Relaxed surfaces of KLaCa2F8 (P4/mmm)

Miller indices refer to the conventional cell with roughly a = 5.7 Å, c = 5.7 Å. A slab's termination, or an adsorbate's site, needn't be the most stable one. Unless it was free, the lattice is the bulk crystal's, which may come from another functional.

A (111) slab (8 Ca, 32 F, 4 K and 4 La atoms), relaxed in r2SCAN:
48
Lattice="7.9794 0 0 3.9897 6.934 0 0 0 27.1603" pbc="T T F"
F 1.773 1.03 7.852
F 6.206 1.03 7.852
F 7.979 4.609 7.894
F 3.99 4.947 7.9
K 3.99 2.361 8.38
La 7.979 2.329 8.724
Ca 5.909 5.804 8.771
Ca 10.05 5.804 8.771
F 6.049 3.554 9.543
F 9.91 3.554 9.543
F 7.979 6.836 9.498
F 7.979 0.057 9.553
F 7.979 2.486 11.096
F 6.061 5.747 11.1
F 9.898 5.747 11.1
F 3.99 2.368 11.165
La 3.99 0.067 11.912
Ca 2.018 3.507 11.93
Ca 5.961 3.507 11.93
K 7.979 0.056 12.034
F 7.979 4.658 12.597
F 2.1 1.295 12.804
F 5.879 1.295 12.804
F 3.99 4.527 12.8
F 3.99 0.206 14.36
F 2.1 3.438 14.356
F 5.879 3.438 14.356
F 7.979 0.075 14.563
K 7.979 4.677 15.126
Ca 2.018 1.226 15.23
Ca 5.961 1.226 15.23
La 3.99 4.665 15.248
F 3.99 2.365 15.995
F 7.979 2.247 16.065
F 5.908 5.92 16.06
F 10.051 5.92 16.06
F 1.931 1.179 17.617
F 6.049 1.179 17.617
F 7.979 4.676 17.608
F 3.99 4.831 17.662
La 7.979 2.404 18.437
Ca 6.06 5.863 18.389
Ca 9.899 5.863 18.389
K 3.99 2.372 18.78
F 7.979 0.124 19.266
F 6.206 3.703 19.308
F 9.752 3.703 19.308
F 7.979 6.72 19.261

A (221) slab (12 Ca, 48 F, 6 K and 6 La atoms), relaxed in r2SCAN with the first 28 atoms held:
72
Lattice="7.9794 0 0 3.9897 12.0237 0 0 0 27.0156" pbc="T T F"
F 7.979 10.163 11.584
F 2.085 4.121 11.668
F 5.895 4.121 11.668
F 3.99 10.103 11.753
Ca 5.985 11.389 12.11
Ca 9.974 11.389 12.11
F 3.99 0.651 12.467
F 7.979 0.592 12.637
F 5.895 6.633 12.552
F 10.064 6.633 12.552
La 3.99 8.052 13.051
K 7.979 8.052 13.051
F 3.99 3.489 13.465
F 7.979 3.429 13.635
F 5.895 9.471 13.55
F 10.064 9.471 13.55
Ca 1.995 4.715 13.992
Ca 5.985 4.715 13.992
F 3.99 6.001 14.349
F 5.895 11.983 14.434
F 10.064 11.983 14.434
F 7.979 5.942 14.518
K 3.99 1.378 14.933
La 7.979 1.378 14.933
F 3.99 8.839 15.347
F 1.905 2.797 15.432
F 6.074 2.797 15.432
F 7.979 8.779 15.517
F 3.99 11.427 7.776
F 7.979 11.232 7.912
Ca 1.874 0.522 8.544
Ca 6.106 0.522 8.544
F 7.979 1.784 8.637
F 3.99 1.754 8.829
F 6.208 7.848 8.812
F 9.75 7.848 8.812
K 3.99 9.199 9.021
La 7.979 9.304 9.344
F 7.979 5.039 9.719
F 3.99 4.762 9.801
F 6.027 10.7 9.821
F 9.932 10.7 9.821
Ca 6.038 6.048 10.306
Ca 9.92 6.048 10.306
F 2.073 1.255 10.683
F 5.907 1.255 10.683
F 3.99 7.277 10.747
F 7.979 7.397 10.724
K 7.979 2.79 11.004
La 3.99 2.731 11.102
Ca 5.974 10.045 15.933
Ca 9.985 10.045 15.933
F 1.918 5.312 16.293
F 6.061 5.312 16.293
F 3.99 11.383 16.312
F 7.979 11.31 16.358
La 7.979 6.733 16.769
K 3.99 6.744 17.036
F 3.99 2.116 17.239
F 7.979 2.213 17.247
F 6.161 8.096 17.273
F 9.798 8.096 17.273
Ca 2.033 3.446 17.677
Ca 5.947 3.446 17.677
F 7.979 4.778 18.222
F 6.137 10.883 18.215
F 9.822 10.883 18.215
F 3.99 4.468 18.298
La 3.99 0.214 18.521
K 7.979 0.167 18.855
F 2.205 1.655 19.161
F 5.774 1.655 19.161

A (212) slab (12 Ca, 48 F, 6 K and 6 La atoms), relaxed in r2SCAN with the first 28 atoms held:
72
Lattice="7.9999 0 0 -3.9795 11.9725 0 0 0 27.065" pbc="T T F"
F 4.035 4.695 11.505
F -1.833 10.722 11.62
F 1.955 10.711 11.59
F 0.068 4.766 11.705
Ca 0.061 9.327 12.098
K 4.061 9.327 12.098
F 4.035 1.916 12.49
F -1.833 7.943 12.605
F 1.955 7.932 12.575
F 0.068 1.987 12.69
Ca 2.051 0.682 13.04
La 6.051 0.682 13.04
F 0.055 11.349 13.39
F 1.955 5.393 13.475
F 6.167 5.404 13.505
F 4.088 11.42 13.59
Ca 0.061 4.009 13.983
K 4.061 4.009 13.983
F 0.055 8.571 14.375
F 1.955 2.614 14.46
F 6.167 2.625 14.49
F 4.088 8.641 14.575
Ca -1.928 7.336 14.925
La 2.072 7.336 14.925
F 0.055 6.031 15.275
F 1.955 0.075 15.36
F 6.167 0.086 15.39
F 4.088 6.102 15.475
F -2.202 9.576 7.848
F 2.279 9.614 7.917
K 0.106 8.073 8.137
Ca 3.958 8.21 8.595
F 0.029 0.487 8.682
F 4.028 0.724 8.836
F 2.243 6.835 8.834
F -2.161 6.915 8.861
Ca 2.067 11.332 9.318
La -1.942 11.366 9.292
F 2.263 3.976 9.744
F 5.838 3.986 9.765
F 0.062 10.116 9.82
F 4.057 10.118 9.816
K 0.061 2.748 9.964
Ca 4.006 2.708 10.27
F 5.964 1.267 10.734
F 0.063 7.333 10.734
F 4.016 7.256 10.735
F 2.113 1.282 10.787
Ca 2.062 5.933 10.924
La -1.948 5.985 11.028
Ca 4.06 10.753 15.764
K 0.06 10.675 15.989
F 0.066 3.245 16.289
F 4.063 3.298 16.319
F 2.292 9.308 16.539
F -2.27 9.343 16.627
La 2.081 2.018 16.748
Ca 6.05 2.065 16.719
F -1.911 6.708 17.189
F 0.084 0.676 17.253
F 4.087 0.923 17.35
F 2.189 6.695 17.363
Ca 4.147 5.164 17.641
K 0.071 5.147 18.016
F 2.324 3.848 18.23
F 5.868 3.81 18.153
F -0.014 9.693 18.444
Ca 1.9 8.503 18.618
La -2.003 8.395 18.742
F 3.903 9.427 19.081
F 4.417 6.752 19.268
F 0.032 7.352 19.464
